Relaxed point defects in Ag2HgSiSe3S (Cm)

Each is one defect in a periodic cell, named by the atoms that it adds and removes. Nearby atoms may have rearranged, and its site needn't be the most stable one. Unless it was free, the lattice is the bulk crystal's, which may come from another functional.

One S vacancy (Ag12Hg6S5Se18Si6, charge +2), loosely relaxed in r2SCAN+rVV10:
47
Lattice="-8.1724 4.0459 5.7908 -4.1772 8.0918 -5.8388 -4.1772 -8.0918 -5.8388" pbc="T T T"
Se -10.177 1.812 -7.594
Se -6.319 -2.217 -7.48
Se -6.376 2.175 -7.482
Ag -8.468 -2.035 -5.942
Ag -12.095 1.752 -5.791
Ag -4.461 2.165 -5.706
Ag -8.379 2.26 -5.709
Ag -8.469 5.84 -5.684
Ag -4.465 -1.967 -5.627
Se -11.804 4.081 -4.597
Se -3.773 4.427 -4.554
Se -3.894 -4.257 -4.499
Se -7.848 0 -4.455
S -8.464 -3.963 -4.356
Se -8.078 8.105 -4.388
S -4.333 0.095 -4.268
S -12.503 -0.067 -4.178
S -8.335 4.043 -4.042
Hg -6.185 -3.912 -3.198
Si -10.15 -4.059 -3.068
Si -14.326 0.054 -3.142
Hg -5.77 3.663 -3.126
Si -6.044 -0.029 -3.023
Si -10.156 4.029 -2.982
Hg -9.946 0.014 -2.872
Hg -13.766 4.013 -2.908
Hg -10.444 8.048 -2.8
Si -6.726 8.036 -2.641
Se -2.368 2.253 -1.783
Se -2.36 -2.266 -1.683
Se -6.308 6.126 -1.678
Se -10.191 -2.312 -1.603
Se -6.148 -1.822 -1.621
Se -10.565 2.243 -1.614
Se -9.986 10.372 -1.595
Se -6.324 1.705 -1.545
Se -10.447 5.777 -1.518
Ag -12.367 10.021 -0.894
Ag -12.489 -1.841 -0.692
Ag -8.561 1.85 -0.088
Ag -8.202 -1.734 -0.008
Ag -4.31 2.176 0.014
Ag -8.389 6.216 -0.018
Se -7.755 3.986 1.336
S -8.495 0.063 1.621
Hg -10.003 4.009 2.68
Si -10.283 -0.06 2.755

One S vacancy (Ag12Hg6S5Se18Si6, charge -2), loosely relaxed in r2SCAN+rVV10:
47
Lattice="-8.1724 4.0459 5.7908 -4.1772 8.0918 -5.8388 -4.1772 -8.0918 -5.8388" pbc="T T T"
Se -6.269 -2.109 -7.595
Se -10.498 1.653 -7.618
Se -6.259 2.1 -7.574
Ag -8.429 2.18 -6.071
Ag -8.39 -2.374 -6.048
Ag -12.663 1.786 -5.961
Ag -4.331 1.877 -5.85
Ag -8.38 5.828 -5.944
Ag -4.397 -1.925 -5.803
Ag -4.404 -6.736 -4.996
Ag -4.378 6.733 -4.943
Se -11.641 3.998 -4.796
Se -7.851 -0.05 -4.566
Se -8.144 8.118 -4.587
Se -3.693 4.147 -4.517
Se -3.824 -4.159 -4.43
S -8.262 3.953 -4.278
S -12.523 0.003 -4.229
S -4.267 -0.007 -4.187
S -8.498 -3.972 -4.128
Hg -14.489 4.069 -4.031
Si -6.1 8.094 -3.469
Si -10.086 4.016 -3.181
Si -6.072 0.011 -3.092
Si -14.268 0.055 -3.022
Hg -5.904 4.053 -3.023
Si -14.353 8.033 -2.999
Hg -9.943 -0.076 -2.938
Hg -10.187 8.185 -2.933
Hg -5.943 -4.036 -2.752
Se -6.218 6.397 -1.805
Se -10.4 2.249 -1.719
Se -10.337 5.783 -1.715
Se -10.605 -2.253 -1.585
Se -6.311 -1.719 -1.593
Se -6.236 1.789 -1.648
Se -10.606 10.418 -1.553
Se -1.958 -2.326 -1.49
Se -1.966 2.337 -1.477
Ag -8.431 1.845 -0.067
Ag -4.198 2.37 -0.064
Ag -8.305 6.325 -0.137
Ag -8.55 -1.9 -0.022
Se -7.878 4.077 1.32
S -8.458 -0.01 1.588
Si -6.121 4.069 2.81
Hg -9.936 4.058 3.088

One S vacancy (Ag12Hg6S5Se18Si6, charge -1, atomic moments summing to 0.7 μB), loosely relaxed in r2SCAN+rVV10:
47
Lattice="-8.1724 4.0459 5.7908 -4.1772 8.0918 -5.8388 -4.1772 -8.0918 -5.8388" pbc="T T T"
Se -6.309 -2.128 -7.615
Se -10.429 1.678 -7.635
Se -6.296 2.125 -7.587
Ag -12.616 1.714 -6.052
Ag -8.404 -2.389 -5.999
Ag -8.425 2.153 -6.001
Ag -4.337 1.854 -5.893
Ag -8.384 5.85 -5.945
Ag -4.411 -1.896 -5.849
Ag -4.295 -6.726 -4.968
Ag -4.26 6.74 -4.934
Se -11.795 3.966 -4.736
Se -3.714 4.144 -4.558
Se -8.034 8.136 -4.595
Se -3.812 -4.142 -4.475
Se -7.885 -0.072 -4.546
S -8.346 3.976 -4.286
S -12.527 0 -4.249
S -4.296 -0.005 -4.209
S -8.512 -4.001 -4.096
Hg -14.445 4.076 -3.773
Si -6.017 8.097 -3.436
Si -10.148 4.018 -3.163
Si -14.288 0.029 -3.067
Si -6.089 0.006 -3.09
Hg -5.92 4.02 -3.04
Hg -9.985 -0.069 -2.923
Hg -10.107 8.202 -2.93
Hg -5.934 -4.006 -2.81
Se -6.186 6.378 -1.831
Se -6.257 1.789 -1.654
Se -10.407 2.256 -1.697
Se -10.346 5.803 -1.722
Se -10.629 -2.253 -1.553
Se -6.312 -1.726 -1.589
Se -1.968 -2.32 -1.503
Se -1.981 2.344 -1.499
Se -10.609 10.417 -1.526
Ag -8.284 6.314 -0.164
Ag -8.429 1.847 -0.051
Ag -4.21 2.383 -0.086
Ag -8.552 -1.893 -0.04
Se -7.881 4.083 1.324
S -8.427 -0.02 1.589
Si -10.168 -0.023 2.803
Si -6.139 4.074 2.838
Hg -9.974 4.063 3.032

One Se vacancy (Ag12Hg6S6Se17Si6, charge +2), loosely relaxed in r2SCAN+rVV10:
47
Lattice="-8.1724 4.0459 5.7908 -4.1772 8.0918 -5.8388 -4.1772 -8.0918 -5.8388" pbc="T T T"
S -8.449 -0.04 -9.961
Se -6.612 2.127 -7.615
Se -6.257 -2.313 -7.45
Ag -4.511 -6.584 -6.004
Ag -8.441 -2.445 -5.97
Ag -4.37 6.383 -6.008
Ag -8.634 6.011 -5.853
Ag -4.735 1.931 -5.827
Ag -4.305 -1.828 -5.717
Ag -12.7 2.039 -5.66
Ag -7.754 2.394 -5.313
Se -3.678 -4.232 -4.674
Se -7.917 -0.082 -4.583
Se -3.739 4.14 -4.565
Se -11.805 4.21 -4.643
Se -7.894 8.282 -4.524
S -12.516 -0.011 -4.295
S -4.356 0.091 -4.157
S -8.271 -4.111 -4.128
S -8.323 4.361 -4.038
Si -6.119 7.534 -3.42
Hg -5.61 -3.411 -3.289
Si -10.108 -4.088 -3.083
Si -14.286 -0.025 -3.147
Si -6.157 0.052 -3.076
Hg -10.045 0.002 -3.045
Hg -13.815 3.914 -2.988
Si -10.146 4.077 -3.03
Hg -5.685 3.902 -2.868
Hg -9.904 7.931 -2.804
Se -2.235 2.179 -1.767
Se -10.493 -2.289 -1.721
Se -10.451 2.246 -1.694
Se -10.302 10.3 -1.65
Se -2.29 -2.284 -1.627
Se -6.452 -1.71 -1.6
Se -6.463 1.771 -1.579
Se -6.352 6.346 -1.572
Se -10.591 5.776 -1.532
Ag -4.364 2.501 -0.237
Ag -8.713 -1.62 -0.028
Ag -8.587 6.16 0.025
Ag -8.644 1.731 0.071
Se -7.658 3.97 1.216
S -8.339 -0.016 1.764
Si -10.186 -0.04 2.76
Hg -9.779 3.917 2.761

One Se vacancy (Ag12Hg6S6Se17Si6, charge -2), loosely relaxed in r2SCAN+rVV10:
47
Lattice="-8.1724 4.0459 5.7908 -4.1772 8.0918 -5.8388 -4.1772 -8.0918 -5.8388" pbc="T T T"
S -8.56 0.055 -9.799
Si -10.386 0.025 -8.796
Se -6.396 -2.056 -7.658
Se -6.355 2.021 -7.661
Se -10.522 1.808 -7.301
Ag -8.436 -2.345 -6.057
Ag -4.446 -1.759 -6.004
Ag -4.468 1.718 -5.926
Ag -12.748 1.914 -5.861
Ag -8.272 2.159 -5.893
Ag -8.434 5.91 -5.762
Ag -4.443 -6.297 -5.687
Ag -4.371 6.372 -5.655
Se -3.61 3.986 -4.607
Se -3.733 -3.967 -4.495
Se -7.887 -0.125 -4.48
Se -7.981 8.191 -4.443
S -8.465 -3.992 -4.155
S -8.38 3.993 -4.199
Hg -13.228 4.08 -4.174
S -4.352 -0.06 -4.141
S -12.478 0.159 -4.137
Hg -5.949 4.113 -3.335
Si -10.301 3.999 -3.176
Si -6.125 -0.04 -2.992
Si -14.303 0.11 -3.042
Si -14.337 7.979 -3.01
Hg -9.964 0.072 -2.867
Hg -5.776 -4.115 -2.847
Hg -10.09 7.988 -2.835
Se -10.56 -2.255 -1.68
Se -6.302 1.81 -1.692
Se -10.532 10.365 -1.682
Se -2.151 2.323 -1.593
Se -10.343 5.734 -1.551
Se -6.413 6.28 -1.629
Se -2.11 -2.332 -1.543
Se -6.289 -1.839 -1.536
Se -10.296 2.28 -1.529
Ag -8.536 -1.866 -0.114
Ag -4.354 2.324 -0.052
Ag -8.291 1.708 0.067
Ag -8.438 6.39 0.115
Se -7.902 4.046 1.299
S -8.369 -0.152 1.673
Si -6.102 4.059 2.742
Hg -10.018 4.036 2.952

One Se vacancy (Ag12Hg6S6Se17Si6, charge -1, atomic moments summing to 0.6 μB), loosely relaxed in r2SCAN+rVV10:
47
Lattice="-8.1724 4.0459 5.7908 -4.1772 8.0918 -5.8388 -4.1772 -8.0918 -5.8388" pbc="T T T"
S -8.538 0.04 -9.853
Si -10.339 0.02 -8.819
Se -6.428 -2.009 -7.761
Se -6.427 1.977 -7.736
Se -10.505 1.801 -7.331
Ag -8.323 -2.385 -6.011
Ag -4.598 -1.683 -6.008
Ag -12.826 1.733 -6.023
Ag -4.623 1.697 -5.945
Ag -8.26 2.212 -5.889
Ag -8.52 5.871 -5.761
Ag -4.554 -6.189 -5.6
Ag -4.534 6.26 -5.579
Se -3.669 3.926 -4.591
Se -3.753 -3.901 -4.511
Se -7.897 -0.092 -4.494
Hg -12.237 4.054 -4.509
Se -7.944 8.157 -4.466
S -12.507 0.164 -4.157
S -8.47 -4.012 -4.109
S -4.367 -0.029 -4.137
S -8.345 4.004 -4.132
Hg -5.8 4.133 -3.063
Si -6.138 -0.02 -2.997
Si -14.332 0.102 -3.046
Si -14.379 7.973 -3.004
Hg -5.809 -4.104 -2.889
Hg -9.971 0.019 -2.904
Si -10.09 4.013 -2.934
Hg -10.026 8.063 -2.865
Se -10.664 -2.256 -1.668
Se -6.317 1.816 -1.652
Se -10.659 10.367 -1.666
Se -2.182 -2.329 -1.55
Se -6.341 -1.821 -1.552
Se -2.17 2.302 -1.613
Se -6.341 6.303 -1.578
Se -10.365 2.237 -1.499
Se -10.405 5.805 -1.522
Ag -8.648 -1.707 -0.187
Ag -4.342 2.33 -0.032
Ag -8.331 1.659 0.086
Ag -8.416 6.376 0.105
Se -7.901 4.028 1.289
S -8.381 -0.171 1.713
Si -6.123 4.058 2.762
Hg -10.008 4.012 2.94

One Ag vacancy (Ag11Hg6S6Se18Si6, charge -1), loosely relaxed in r2SCAN+rVV10:
47
Lattice="-8.1724 4.0459 5.7908 -4.1772 8.0918 -5.8388 -4.1772 -8.0918 -5.8388" pbc="T T T"
S -8.533 0.209 -10.176
Si -10.208 0.024 -8.929
Se -6.339 -2.211 -7.485
Se -10.498 1.795 -7.492
Se -6.305 2.298 -7.433
Ag -12.651 1.892 -5.863
Ag -8.5 2.276 -5.911
Ag -8.526 5.854 -5.869
Ag -8.47 -2.236 -5.85
Ag -4.373 1.794 -5.774
Ag -4.422 6.347 -5.831
Ag -4.408 -2.011 -5.708
Se -3.664 -4.284 -4.596
Se -12.012 4.125 -4.561
Se -7.866 0.033 -4.518
Se -3.732 4.076 -4.517
Se -7.844 8.099 -4.548
S -8.404 -4.053 -4.17
S -4.275 -0.063 -4.152
S -12.541 0.041 -4.228
S -8.44 4.043 -4.169
Hg -14.306 4.102 -3.152
Si -10.208 -4.061 -3.088
Si -14.303 0.002 -3.064
Si -6.071 -0.028 -3.057
Si -10.245 4.024 -3.072
Hg -5.734 -4.065 -3.038
Hg -9.943 8.053 -2.975
Hg -9.947 -0.127 -2.893
Hg -5.85 4.037 -2.937
Se -2.205 -2.229 -1.682
Se -6.335 -1.845 -1.67
Se -10.47 2.219 -1.676
Se -6.279 6.329 -1.651
Se -10.44 10.315 -1.68
Se -10.59 -2.334 -1.637
Se -6.23 1.749 -1.605
Se -10.417 5.805 -1.63
Se -1.881 2.381 -1.457
Ag -8.574 -1.734 -0.151
Ag -8.457 1.773 -0.105
Ag -4.137 2.282 -0.12
Ag -8.435 6.273 -0.008
Se -7.792 3.998 1.245
S -8.32 -0.003 1.623
Si -10.128 0.01 2.716
Hg -9.824 4.191 2.961

One Hg vacancy (Ag12Hg5S6Se18Si6, charge -2), loosely relaxed in r2SCAN+rVV10:
47
Lattice="-8.1724 4.0459 5.7908 -4.1772 8.0918 -5.8388 -4.1772 -8.0918 -5.8388" pbc="T T T"
S -8.508 0.027 -9.93
Se -6.376 -2.081 -7.767
Se -6.369 2.082 -7.776
Se -10.523 1.783 -7.44
Ag -8.25 -2.306 -5.962
Ag -4.543 -1.718 -6.023
Ag -4.552 1.748 -6.011
Ag -8.32 2.271 -6.034
Ag -8.519 5.849 -5.881
Ag -4.386 -6.241 -5.737
Ag -12.59 1.941 -5.724
Ag -4.373 6.282 -5.724
Se -3.729 -3.907 -4.571
Se -3.713 3.934 -4.594
Se -7.893 0.005 -4.548
Se -7.955 8.083 -4.497
Se -12.13 4.05 -4.3
S -8.415 -4.017 -4.156
S -12.528 -0.046 -4.202
S -4.318 0.001 -4.216
S -8.388 4.006 -4.222
Si -14.327 0.049 -3.079
Si -6.096 0.001 -3.089
Si -10.227 4.029 -3.145
Hg -5.87 4.108 -3.083
Si -6.132 8.1 -3.061
Si -10.196 -4.03 -3.025
Hg -10.009 0.012 -2.96
Hg -5.783 -4.095 -2.944
Hg -10.122 8.078 -2.938
Se -6.324 -1.789 -1.663
Se -6.255 1.805 -1.681
Se -10.392 -2.255 -1.59
Se -2.142 -2.293 -1.588
Se -10.376 2.277 -1.635
Se -2.154 2.295 -1.595
Se -10.38 5.776 -1.632
Se -6.247 6.309 -1.612
Se -10.392 10.377 -1.588
Ag -8.376 1.869 -0.066
Ag -8.402 6.277 -0.073
Ag -4.31 2.253 0.008
Ag -8.382 -1.953 0.083
Se -7.786 4.067 1.332
S -8.368 0.049 1.601
Si -10.151 -0.043 2.759
Hg -9.92 4.048 2.928

One Si vacancy (Ag12Hg6S6Se18Si5, charge -4), loosely relaxed in r2SCAN+rVV10:
47
Lattice="-8.1724 4.0459 5.7908 -4.1772 8.0918 -5.8388 -4.1772 -8.0918 -5.8388" pbc="T T T"
S -8.46 0.002 -9.957
Si -10.273 -0.033 -8.856
Se -6.311 -2.226 -7.392
Se -10.505 1.711 -7.375
Se -6.309 2.214 -7.446
Ag -8.543 -2.222 -5.918
Ag -4.413 6.314 -5.852
Ag -4.386 -6.278 -5.828
Ag -12.759 1.933 -5.771
Ag -8.449 2.289 -5.842
Ag -8.456 5.83 -5.788
Se -11.838 4.005 -4.577
Se -7.832 -0.047 -4.492
Se -3.693 4.098 -4.479
Se -7.859 8.164 -4.482
Se -3.842 -4.069 -4.408
S -4.302 0.002 -4.275
S -8.419 -4.024 -4.176
S -8.463 4.037 -4.185
S -12.531 0.033 -4.106
Hg -6.14 4.056 -3.601
Hg -13.934 4.05 -3.197
Si -6.042 0.027 -3.062
Si -14.307 0.048 -3.01
Hg -5.864 -4.061 -2.666
Hg -9.926 7.936 -2.665
Hg -9.844 0.098 -2.635
Se -10.319 2.409 -1.818
Se -10.295 5.63 -1.792
Se -10.436 -2.3 -1.686
Se -2.195 -2.218 -1.679
Se -6.296 1.819 -1.703
Se -6.353 6.268 -1.669
Se -10.469 10.352 -1.726
Se -6.279 -1.717 -1.567
Se -2.187 2.221 -1.638
Ag -12.239 2.153 -0.174
Ag -12.263 5.932 -0.189
Ag -8.644 1.712 -0.071
Ag -4.368 2.265 -0.05
Ag -8.703 6.497 -0.046
Ag -8.508 -1.989 0.083
Se -7.766 4.077 1.163
S -8.399 -0.019 1.65
Hg -9.962 4.053 2.631
Si -6.063 4.04 2.706
Si -10.161 -0.044 2.773

One Si vacancy (Ag12Hg6S6Se18Si5, charge -3, atomic moments summing to 0.8 μB), loosely relaxed in r2SCAN+rVV10:
47
Lattice="-8.1724 4.0459 5.7908 -4.1772 8.0918 -5.8388 -4.1772 -8.0918 -5.8388" pbc="T T T"
S -8.485 -0.021 -10.002
Si -10.26 -0.032 -8.833
Se -6.248 2.216 -7.452
Se -6.237 -2.254 -7.385
Se -10.424 1.718 -7.352
Ag -4.361 -6.279 -5.872
Ag -8.471 -2.186 -5.931
Ag -4.351 6.292 -5.921
Ag -8.326 2.409 -5.801
Ag -8.402 5.721 -5.774
Ag -12.659 1.869 -5.746
Se -11.955 4.034 -4.585
Se -7.824 0.007 -4.503
Se -7.837 8.116 -4.486
Se -3.849 -4.104 -4.395
Se -3.748 4.114 -4.442
S -8.399 -4.021 -4.216
S -12.562 -0.061 -4.152
S -4.293 0.015 -4.234
S -8.51 4.058 -4.045
Hg -6.169 4.07 -3.457
Hg -14.098 4.001 -3.28
Si -14.319 0.017 -3.014
Si -6.041 0.041 -3.04
Hg -5.917 -4.054 -2.69
Hg -9.836 0.097 -2.686
Hg -9.902 7.974 -2.719
Se -10.419 2.425 -1.915
Se -10.399 5.658 -1.873
Se -10.402 -2.293 -1.703
Se -2.191 -2.215 -1.675
Se -6.339 1.807 -1.655
Se -10.381 10.37 -1.719
Se -6.249 -1.716 -1.558
Se -2.206 2.204 -1.628
Se -6.338 6.292 -1.611
Ag -8.831 1.738 -0.105
Ag -12.173 2.144 -0.091
Ag -12.246 5.947 -0.121
Ag -8.812 6.411 -0.092
Ag -4.384 2.226 -0.035
Ag -8.463 -1.908 0.068
Se -7.763 4.054 1.14
S -8.411 0.053 1.62
Si -6.042 4.047 2.677
Hg -9.911 4.06 2.672
Si -10.161 -0.034 2.773

One interstitial S atom (Ag12Hg6S7Se18Si6, charge -2), relaxed in r2SCAN+rVV10:
49
Lattice="-8.1724 4.0459 5.7908 -4.1772 8.0918 -5.8388 -4.1772 -8.0918 -5.8388" pbc="T T T"
S -8.291 0.065 -9.851
Si -10.043 0.062 -8.645
Se -6.185 2.297 -7.435
Se -6.198 -2.309 -7.336
Se -10.342 1.904 -7.33
Ag -9.421 5.643 -6.199
Ag -4.461 -6.554 -6.03
Ag -12.662 1.819 -5.954
Ag -4.732 6.618 -5.873
Ag -4.128 -1.986 -5.77
Ag -4.248 2.093 -5.687
Ag -8.346 2.346 -5.69
Ag -8.195 -2.459 -5.504
Se -7.801 0.009 -4.647
Se -12.021 4.009 -4.502
Se -3.537 4.313 -4.529
S -4.359 0.015 -4.354
S -12.452 -0.043 -4.263
S -8.487 4.408 -4.313
Se -7.455 7.979 -4.341
S -8.671 -4.499 -4.215
Hg -9.952 -0.041 -3.198
Si -14.178 0.016 -3.051
Si -10.178 4.102 -3.106
Hg -9.627 8.161 -2.975
Hg -5.201 -4.167 -2.904
Si -5.908 -0.004 -2.839
Hg -2.226 0.021 -2.78
Hg -13.994 4.014 -2.775
Hg -5.423 4.346 -2.711
Se -6.842 -2.199 -2.487
Se -6.836 2.175 -2.444
Se -2.314 -2.43 -1.678
Se -10.371 -2.307 -1.677
Se -10.294 2.254 -1.738
Se -10.38 5.873 -1.659
Se -10.599 10.268 -1.576
Se -2.331 2.389 -1.541
Se -5.996 6.443 -1.289
S -4.82 -0.017 -0.99
Ag -5.303 2.418 -0.327
Ag -8.152 -1.885 -0.159
Ag -8.168 1.905 -0.113
Ag -8.331 6.095 -0.091
Se -11.516 -0.213 1.104
S -8.049 -0.019 1.535
Se -8.109 4.013 1.511
Si -9.828 -0.048 2.676
Si -6.198 3.94 2.79

One interstitial Se atom (Ag12Hg6S6Se19Si6, charge -2), relaxed in r2SCAN+rVV10:
49
Lattice="-8.1724 4.0459 5.7908 -4.1772 8.0918 -5.8388 -4.1772 -8.0918 -5.8388" pbc="T T T"
S -8.289 0.044 -9.842
Si -10.024 0.042 -8.613
Se -6.169 2.278 -7.459
Se -6.196 -2.293 -7.345
Se -10.282 1.865 -7.269
Ag -9.443 5.521 -6.251
Ag -4.495 -6.566 -6.005
Ag -12.653 1.841 -5.984
Ag -4.766 6.624 -5.872
Ag -4.133 -2.003 -5.762
Ag -4.245 2.095 -5.699
Ag -8.264 2.375 -5.662
Ag -8.227 -2.464 -5.54
Se -7.825 -0.001 -4.638
Se -3.49 4.319 -4.568
Se -11.979 4.023 -4.519
S -4.37 0.018 -4.378
S -12.43 -0.01 -4.269
S -8.459 4.44 -4.304
Se -7.46 8.037 -4.287
S -8.699 -4.483 -4.199
Si -14.157 0.036 -3.057
Hg -9.963 -0.036 -3.14
Si -10.152 4.115 -3.104
Hg -5.185 -4.262 -2.933
Si -5.98 -0.015 -2.93
Hg -9.652 8.174 -2.947
Hg -13.948 4.003 -2.797
Hg -5.415 4.346 -2.823
Hg -2.295 0.02 -2.692
Se -6.815 -2.266 -2.539
Se -6.842 2.211 -2.447
Se -2.317 -2.47 -1.676
Se -10.387 -2.296 -1.654
Se -10.289 2.27 -1.727
Se -10.359 5.873 -1.645
Se -10.613 10.294 -1.558
Se -2.329 2.432 -1.534
Se -6.018 6.385 -1.314
Se -4.828 -0.022 -0.925
Ag -5.354 2.531 -0.344
Ag -8.132 -1.881 -0.209
Ag -8.18 1.935 -0.09
Ag -8.327 6.094 -0.04
Se -11.491 -0.225 1.082
S -8.032 -0.029 1.52
Se -8.162 4.018 1.565
Si -9.811 -0.062 2.662
Si -6.226 3.958 2.801

One interstitial Se atom (Ag12Hg6S6Se19Si6, charge -1, atomic moments summing to 0.7 μB), loosely relaxed in r2SCAN+rVV10:
49
Lattice="-8.1724 4.0459 5.7908 -4.1772 8.0918 -5.8388 -4.1772 -8.0918 -5.8388" pbc="T T T"
S -8.302 0.047 -9.885
Si -10.083 0.027 -8.725
Se -6.223 2.291 -7.37
Se -6.191 -2.328 -7.347
Se -10.348 1.821 -7.34
Ag -9.379 5.415 -6.326
Ag -4.46 -6.547 -6.044
Ag -12.643 1.808 -5.873
Ag -4.653 6.592 -5.924
Ag -4.184 -1.914 -5.707
Ag -8.38 2.409 -5.691
Ag -4.277 1.952 -5.648
Ag -8.227 -2.372 -5.508
Se -3.382 4.255 -4.666
Se -7.893 0.054 -4.545
Se -12.013 4.041 -4.484
Se -7.521 8.049 -4.435
S -8.496 4.447 -4.284
S -8.597 -4.463 -4.234
S -12.381 -0.06 -4.189
S -4.287 -0.002 -4.175
Hg -5.313 -4.478 -3.17
Si -14.162 -0.018 -3.053
Si -10.182 4.13 -3.068
Si -14.103 8.072 -3.069
Si -6.054 0.002 -2.96
Hg -5.367 4.525 -3.045
Hg -9.67 8.126 -2.982
Hg -9.987 -0.018 -2.941
Hg -14.021 4.023 -2.805
Se -6.679 -2.329 -2.571
Se -6.637 2.321 -2.488
Se -2.382 -2.367 -1.587
Se -10.299 -2.34 -1.6
Se -10.27 2.316 -1.636
Se -2.348 2.321 -1.558
Se -10.403 5.897 -1.626
Se -10.521 10.284 -1.584
Se -6.022 6.39 -1.397
Se -5.66 -0.058 -0.692
Ag -5.226 2.574 -0.391
Ag -8.066 -1.817 -0.131
Ag -8.099 1.847 -0.138
Ag -8.342 6.203 -0.097
Se -11.464 -0.192 1.061
Se -7.975 4.029 1.419
S -8.132 0.031 1.696
Si -6.118 3.948 2.797
Hg -10.089 4.026 3.008

One interstitial Ag atom (Ag13Hg6S6Se18Si6, charge +1), loosely relaxed in r2SCAN+rVV10:
49
Lattice="-8.1724 4.0459 5.7908 -4.1772 8.0918 -5.8388 -4.1772 -8.0918 -5.8388" pbc="T T T"
S -8.435 -0.019 -9.975
Si -10.228 -0.018 -8.882
Se -6.432 -2.295 -7.468
Se -10.49 1.766 -7.474
Se -6.443 2.225 -7.493
Ag -8.605 -2.345 -5.921
Ag -4.453 -1.704 -5.911
Ag -4.48 1.74 -5.894
Ag -12.623 1.783 -5.847
Ag -8.545 2.274 -5.837
Ag -4.29 6.257 -5.791
Ag -4.311 -6.229 -5.72
Ag -8.686 5.982 -5.743
Se -8.076 -0.044 -4.601
Se -11.964 4.037 -4.572
Se -3.675 -3.938 -4.545
Se -3.726 3.957 -4.539
Se -7.83 8.217 -4.543
S -8.306 -4.059 -4.173
S -12.542 -0.022 -4.175
S -8.432 4.086 -4.19
S -4.468 0.008 -4.145
Si -10.084 -4.054 -3.051
Si -6.321 -0.025 -3.142
Si -10.216 4.035 -3.068
Hg -5.76 -4.117 -2.983
Hg -14.047 3.996 -2.997
Hg -5.847 4.024 -3.008
Hg -9.93 8.036 -2.955
Hg -10.099 -0.014 -2.925
Se -6.399 -1.827 -1.691
Se -6.507 1.776 -1.691
Se -10.487 5.817 -1.651
Se -6.39 6.267 -1.682
Se -10.377 10.323 -1.672
Se -10.383 -2.295 -1.611
Ag -3.883 0.049 -1.592
Se -2.091 2.225 -1.56
Se -10.444 2.27 -1.627
Se -2.154 -2.325 -1.504
Ag -4.487 2.43 -0.167
Ag -8.532 6.346 -0.068
Ag -8.452 -1.761 0.03
Ag -8.555 1.878 0.097
Se -7.625 4.118 1.233
S -8.312 0.034 1.697
Si -10.117 -0.025 2.767
Si -10.157 8.055 2.762
Hg -9.463 3.893 3.013

One interstitial Hg atom (Ag12Hg7S6Se18Si6, charge +2), loosely relaxed in r2SCAN+rVV10:
49
Lattice="-8.1724 4.0459 5.7908 -4.1772 8.0918 -5.8388 -4.1772 -8.0918 -5.8388" pbc="T T T"
S -8.41 0.154 -9.94
Si -10.226 0 -8.886
Se -10.583 1.761 -7.464
Se -6.412 -2.176 -7.435
Se -6.464 2.08 -7.443
Se -6.167 5.559 -7.239
Ag -8.577 5.807 -5.968
Ag -4.46 -6.308 -5.938
Ag -8.63 2.271 -5.861
Ag -8.521 -2.278 -5.837
Ag -4.49 -1.853 -5.72
Ag -12.666 1.822 -5.737
Se -11.879 4.082 -4.607
Se -7.741 7.998 -4.633
Se -3.667 -4.059 -4.519
Se -8.169 0 -4.504
Se -3.856 4.137 -4.473
S -4.694 0.214 -4.313
S -8.28 -4.121 -4.237
S -8.432 4.058 -4.194
S -12.654 -0.047 -4.146
Si -10.019 -4.107 -3.059
Hg -13.942 3.997 -3.07
Hg -5.814 -4.204 -3.03
Si -6.432 0.032 -3.042
Si -14.449 0.101 -3.036
Si -10.192 4.05 -3.037
Hg -6.024 4.083 -2.972
Si -14.285 7.895 -3.033
Hg -9.763 8.021 -2.988
Hg -10.233 0.083 -2.88
Hg -3.29 -1.004 -2.818
Se -10.393 -2.316 -1.664
Se -6.373 -1.841 -1.735
Se -10.325 10.267 -1.69
Se -6.512 1.812 -1.624
Se -10.542 2.327 -1.558
Se -10.302 5.837 -1.609
Se -6.293 6.324 -1.614
Se -2.392 2.342 -1.547
Ag -12.492 6.133 -0.255
Ag -8.449 -1.715 -0.054
Ag -8.642 1.468 -0.042
Ag -12.283 10.518 0.031
Ag -4.646 2.07 0.113
Ag -8.337 6.149 0.077
Se -7.551 3.812 1.204
S -8.286 -0.104 1.783
Hg -9.116 4.941 2.775

One interstitial Si atom (Ag12Hg6S6Se18Si7, charge +4), loosely relaxed in r2SCAN+rVV10:
49
Lattice="-8.1724 4.0459 5.7908 -4.1772 8.0918 -5.8388 -4.1772 -8.0918 -5.8388" pbc="T T T"
S -8.382 -0.036 -9.784
Si -10.228 -0.011 -8.803
Se -6.406 -2.124 -7.466
Se -10.636 1.803 -7.472
Se -6.609 2.32 -7.394
Ag -8.569 -2.235 -5.892
Ag -4.442 -2.053 -5.838
Ag -4.647 2.088 -5.823
Ag -8.79 2.241 -5.745
Ag -8.455 5.977 -5.659
Ag -4.228 6.356 -5.693
Ag -12.319 1.831 -5.486
Se -3.773 -4.197 -4.59
Se -7.939 -0.016 -4.565
Se -11.988 4.234 -4.592
Se -7.66 8.255 -4.639
S -4.487 -0.001 -4.462
Se -3.683 4.073 -4.459
S -8.355 -4.022 -4.231
S -12.499 -0.162 -4.126
S -8.41 4.048 -4.134
Hg -5.926 -4.141 -3.054
Si -6.177 -0.001 -3.124
Si -10.23 3.99 -3.08
Hg -9.43 7.407 -3.084
Si -2.185 -4.076 -2.996
Si -10.048 -3.991 -3.025
Si -14.269 0.113 -3.011
Hg -5.832 4.124 -2.963
Hg -9.99 -0.053 -2.948
Hg -2.84 0.779 -2.901
Hg -13.971 4.175 -2.925
Se -1.955 -2.031 -1.83
Se -10.362 10.188 -1.81
Se -5.967 -1.816 -1.749
Se -6.286 1.786 -1.705
Se -10.532 2.215 -1.685
Se -10.613 5.758 -1.622
Se -6.416 6.281 -1.577
Se -10.183 -2.293 -1.529
Se -1.963 2.469 -1.368
Ag -8.476 1.439 -0.37
Ag -7.991 -1.57 -0.163
Ag -4.336 2.383 -0.183
Ag -12.305 -2.609 -0.068
Ag -8.633 6.41 -0.145
Se -7.825 3.899 1.507
S -8.387 0.107 1.806
Si -8.124 2.043 2.798
